Relaxed structures from a DFT study of one W atom on free-standing monolayer 1T-HfSe2 with two Se vacancies, one in each face and as close as they can be

They can include metastable forms and reference structures, such as a clean host or a free molecule. Learned potentials proposed many of the starting structures, and made any amorphous part.

A slab (Hf16Se30W), relaxed in r2SCAN+rVV10:
47
Lattice="15.019 0 0 -7.5095 13.0068 0 0 0 17" pbc="T T F"
Se 0.9 2.749 6.783
Se -4.677 12.407 6.784
Se 4.679 2.697 6.895
Se -0.944 5.941 6.867
Se 10.306 5.945 6.905
Se 2.846 5.965 6.872
Se -2.832 9.213 6.867
Se 0.964 9.223 6.921
Se 8.426 9.293 6.947
Se -0.917 12.482 6.872
Se 12.267 2.642 6.95
Se 8.482 2.693 6.97
Se 6.578 5.992 6.969
Se 4.687 9.334 7.046
Se 2.921 12.392 7.046
Hf 2.611 1.502 8.444
Hf 0.97 4.843 8.405
Hf 12.193 4.863 8.412
Hf -0.962 8.11 8.381
Hf 10.311 8.122 8.412
Hf -2.824 11.416 8.405
Hf 6.499 1.645 8.461
Hf 10.365 1.62 8.521
Hf 4.678 4.803 8.459
Hf 8.428 4.863 8.505
Hf 2.789 8.023 8.476
Hf 6.589 8.164 8.521
Hf 0.837 11.408 8.476
Hf -0.762 1.741 8.573
Hf -6.381 11.468 8.57
Hf 4.412 11.214 8.857
Se 4.654 0.522 10
Se 8.431 0.533 10.031
Se 12.323 0.525 10.015
Se 2.784 3.765 10
Se 6.559 3.783 10.048
Se 10.363 3.8 10.041
Se -2.817 7.041 9.975
Se 0.901 7.019 9.987
Se 4.681 7.028 10.03
Se 8.477 7.067 10.041
Se -0.977 10.272 9.986
Se 6.618 10.4 10.018
Se -0.886 3.84 10.064
Se -4.625 10.314 10.063
W 0.906 0.516 10.162
Se 2.618 10.179 10.217

A slab (Hf16Se30W, net moment 2 μB), relaxed in r2SCAN+rVV10:
47
Lattice="15.019 0 0 -7.5095 13.0068 0 0 0 17" pbc="T T F"
Se -4.191 12.58 6.373
Se 8.408 8.994 6.843
Se 4.858 2.743 7.039
Se 6.588 5.773 7.009
Se 0.678 2.683 7.099
Se 2.783 5.982 7.147
Se -2.773 9.163 7.055
Se 10.354 5.791 7.166
Se -0.985 5.921 7.185
Se -0.799 12.509 7.224
Se 8.462 2.608 7.345
Se 0.939 9.28 7.27
Se 4.745 9.475 7.436
Se 2.807 12.492 7.445
Se 12.299 2.491 7.49
Hf -5.93 11.378 7.811
Hf 2.717 1.491 8.232
Hf 6.587 7.83 8.391
Hf 10.295 8.097 8.522
Hf -2.847 11.442 8.522
Hf 4.605 4.742 8.681
Hf 0.922 4.813 8.72
Hf -0.992 8.09 8.72
Hf 2.787 8.076 8.738
Hf 6.421 1.622 8.84
Hf 8.477 4.78 8.766
Hf 12.225 4.79 8.768
Hf 0.759 11.363 8.947
Hf 10.309 1.656 9.045
Hf -0.621 1.466 9.091
Hf 4.353 11.464 9.134
Se 6.975 11.786 9.258
Se -4.774 10.3 9.985
W -5.721 12.805 9.954
Se 2.789 3.65 10.122
Se 8.365 7.146 10.138
Se 4.355 0.515 10.214
Se 4.778 7.036 10.152
Se -2.881 7.057 10.233
Se 6.509 3.819 10.313
Se 0.92 7.013 10.269
Se -1.14 10.287 10.318
Se -0.825 3.752 10.415
Se 10.295 3.91 10.445
Se 8.293 0.539 10.461
Se 2.69 10.191 10.534
Se 12.13 0.62 10.627

A slab (Hf16Se30W, net moment 2 μB), relaxed in r2SCAN+rVV10:
47
Lattice="15.019 0 0 -7.5095 13.0068 0 0 0 17" pbc="T T F"
Se 1.284 3.087 6.374
Se 11.986 2.785 6.845
Se 4.798 2.836 7.039
Se 8.285 2.82 7.009
Se -0.966 6.024 7.055
Se -4.852 12.253 7.099
Se -0.943 12.428 7.148
Se 2.916 6.061 7.222
Se 10.185 6.072 7.166
Se -2.88 9.194 7.184
Se 6.483 6.026 7.344
Se 0.99 9.182 7.269
Se 4.707 9.195 7.443
Se 3.063 12.382 7.438
Se 8.3 9.407 7.489
Hf -0.627 2.184 7.813
Hf 2.642 1.607 8.233
Hf 10.066 1.792 8.391
Hf 0.97 4.82 8.524
Hf 12.154 4.869 8.523
Hf 6.403 1.619 8.683
Hf -1.006 8.104 8.719
Hf -2.886 11.4 8.718
Hf 0.872 11.384 8.739
Hf 4.608 4.752 8.837
Hf 8.372 4.952 8.765
Hf 10.254 8.193 8.767
Hf 2.704 7.985 8.944
Hf 6.582 8.101 9.044
Hf 4.59 11.047 9.134
Hf -6.555 11.737 9.091
Se 13.69 0.15 9.264
W 0.715 1.655 9.956
Se -0.984 3.725 9.987
Se 4.549 0.59 10.123
Se 10.364 3.673 10.139
Se 8.476 0.622 10.153
Se 2.62 3.515 10.214
Se -2.845 6.984 10.233
Se 6.555 3.73 10.313
Se 0.824 6.877 10.317
Se -0.983 10.297 10.269
Se 8.527 6.962 10.444
Se -4.679 10.417 10.415
Se 4.608 6.914 10.459
Se 2.657 10.242 10.532
Se 6.597 10.195 10.626

A slab (Hf16Se30W, net moment 2 μB), relaxed in r2SCAN+rVV10:
47
Lattice="15.019 0 0 -7.5095 13.0068 0 0 0 17" pbc="T T F"
Se 4.737 2.738 6.839
Se 12.148 2.684 6.799
Se 10.315 5.958 6.836
Se 8.396 9.181 6.8
Se 0.898 2.652 6.9
Se 8.424 2.706 6.893
Se 6.554 5.946 6.893
Se -0.944 5.962 6.867
Se 2.846 6.001 6.897
Se -2.821 9.211 6.867
Se 0.984 9.242 6.928
Se -4.766 12.463 6.899
Se -0.891 12.475 6.895
Se 4.714 9.348 7.033
Se 2.941 12.419 7.031
Hf 2.951 1.706 8.285
Hf 10.32 1.653 8.419
Hf 13.981 1.728 8.411
Hf 0.944 4.894 8.407
Hf 12.158 4.897 8.414
Hf -0.935 8.135 8.395
Hf 6.59 8.113 8.42
Hf 10.318 8.086 8.414
Hf 8.484 11.248 8.41
Hf -2.802 11.382 8.405
Hf 6.622 1.615 8.498
Hf 4.707 4.93 8.5
Hf 8.428 4.868 8.452
Hf 2.827 8.126 8.51
Hf 0.939 11.395 8.509
Hf 4.663 11.366 8.788
Se 4.606 0.544 9.957
Se 2.772 3.721 9.958
Se -0.926 3.766 9.976
Se 6.572 3.796 10.032
Se 10.318 3.824 9.994
Se -2.83 7.04 9.99
Se 0.909 7.021 9.996
Se 8.468 7.027 9.994
Se -4.713 10.326 9.975
Se -0.978 10.288 9.996
Se 8.433 0.549 10.07
Se 4.69 7.032 10.071
W 6.75 12.571 10.097
Se 12.089 0.746 10.192
Se 6.688 10.1 10.193
Se 2.775 10.276 10.201

A slab (Hf16Se30W), relaxed in r2SCAN+rVV10:
47
Lattice="15.019 0 0 -7.5095 13.0068 0 0 0 17" pbc="T T F"
Se 1.311 3.157 6.295
Se 11.891 2.8 6.665
Se 4.915 2.735 6.791
Se -0.993 6.078 6.802
Se 3.027 6.133 6.878
Se 8.536 2.643 7.126
Se 6.719 5.999 7.058
Se 10.277 6.087 7.084
Se 1.017 9.23 7.051
Se -2.893 9.303 7.197
Se 4.866 9.288 7.235
Se -0.916 12.336 7.161
Se 3.003 12.357 7.167
Hf -0.791 2.019 7.379
Se 8.415 9.329 7.405
Se -6.387 12.988 7.608
Hf 2.894 1.931 8.09
Hf 1.033 5.011 8.18
Hf -2.822 4.89 8.433
Hf 4.795 4.916 8.462
Hf -0.854 8.064 8.522
Hf 6.656 1.577 8.583
Hf 2.901 8.179 8.603
Hf 10.593 1.517 8.66
Hf 8.487 4.783 8.669
Hf 1.107 11.365 8.675
Hf 6.571 8.01 8.838
Hf 10.338 8.083 8.834
Hf -2.535 11.196 8.899
Hf 4.853 11.374 8.956
W 14.215 0.387 9.329
Hf 8.184 11.057 9.337
Se -0.763 3.48 9.526
Se 4.404 0.6 9.798
Se 2.736 3.745 9.849
Se 0.97 6.909 10.011
Se 6.544 3.732 10.136
Se 10.518 3.77 10.115
Se -2.683 6.911 10.139
Se 8.504 0.55 10.159
Se 4.61 6.861 10.206
Se 8.523 6.9 10.327
Se -0.778 10.151 10.322
Se 2.775 10.196 10.313
Se -4.562 10.332 10.417
Se 12.064 0.44 10.61
Se 6.368 9.885 10.705

A slab (Hf16Se30W, net moment 2 μB), relaxed in r2SCAN+rVV10:
47
Lattice="15.019 0 0 -7.5095 13.0068 0 0 0 17" pbc="T T F"
Se 1.13 3.006 6.511
Se 12.006 2.956 6.579
Se 4.721 2.704 6.841
Se -1.004 6.1 6.789
Se 2.943 6.069 6.835
Se 8.419 2.707 6.905
Se 0.964 9.228 6.861
Se -1.033 12.44 6.915
Se 2.974 12.358 6.888
Se 6.598 5.935 7.043
Se 10.214 6.074 6.985
Se 4.868 9.159 6.994
Se -2.977 9.258 6.988
Se -5.223 12.374 7.141
Se 8.363 9.203 7.249
W 7.273 12.773 7.773
Hf -0.91 2.269 7.883
Hf 10.46 1.623 8.242
Hf 2.759 1.75 8.201
Hf 0.971 5.091 8.274
Hf -2.851 5.065 8.4
Hf -0.944 8.253 8.399
Hf 1.006 11.434 8.382
Hf 6.571 1.553 8.481
Hf 4.689 4.853 8.498
Hf 2.819 8.179 8.467
Hf -2.906 11.365 8.546
Hf 8.464 4.779 8.584
Hf 4.866 11.213 8.577
Hf 10.288 8.103 8.714
Hf 6.554 7.966 8.756
Hf 8.326 11.009 9.147
Se 12.829 0.611 9.457
Se -0.863 3.914 9.843
Se 4.505 0.643 9.916
Se 8.57 0.57 9.926
Se 2.658 3.735 9.897
Se 10.459 3.671 9.959
Se 0.929 7.104 9.961
Se 2.812 10.326 10.031
Se -0.926 10.376 9.987
Se 6.537 3.73 10.07
Se 4.551 6.92 10.123
Se -2.706 7.045 10.072
Se 8.486 6.907 10.245
Se -4.498 10.235 10.378
Se 6.351 10.002 10.489

A slab (Hf16Se30), relaxed in r2SCAN+rVV10:
46
Lattice="15.019 0 0 -7.5095 13.0068 0 0 0 17" pbc="T T F"
Se 8.452 8.934 6.626
Se -4.49 12.532 6.625
Se 4.811 2.761 6.812
Se 6.546 5.765 6.813
Se -2.725 9.114 6.83
Se 10.332 5.816 6.889
Se -0.849 12.462 6.889
Se 8.434 2.672 7.003
Se -0.953 5.856 6.984
Se 2.779 5.936 6.972
Se 0.982 9.208 6.983
Se 12.113 2.639 7.092
Se 2.792 12.51 7.091
Se 0.758 2.424 7.239
Se 4.811 9.442 7.238
Hf -6.06 11.04 7.87
Hf 3.073 1.697 8.235
Hf 6.598 7.802 8.235
Hf -4.597 7.981 8.37
Hf -2.68 11.302 8.37
Hf 0.916 4.845 8.546
Hf -0.926 8.076 8.485
Hf 2.793 8.095 8.545
Hf 6.612 1.576 8.561
Hf 4.664 4.848 8.572
Hf 8.472 4.797 8.563
Hf 12.145 4.919 8.6
Hf 0.835 11.341 8.599
Hf 10.174 1.668 8.73
Hf 13.756 1.812 8.798
Hf 4.331 11.5 8.796
Se 6.955 12.197 8.856
Se -4.757 10.288 9.862
Se 4.569 0.467 9.95
Se 2.839 3.627 10.022
Se 4.809 7.039 10.021
Se 8.411 7.122 9.95
Se 6.558 3.755 10.102
Se 0.956 6.989 10.095
Se -2.823 7.085 10.1
Se -1.015 10.215 10.099
Se 8.307 0.491 10.225
Se 10.26 3.873 10.226
Se -0.954 3.841 10.278
Se 2.728 10.217 10.276
Se 11.972 0.629 10.375
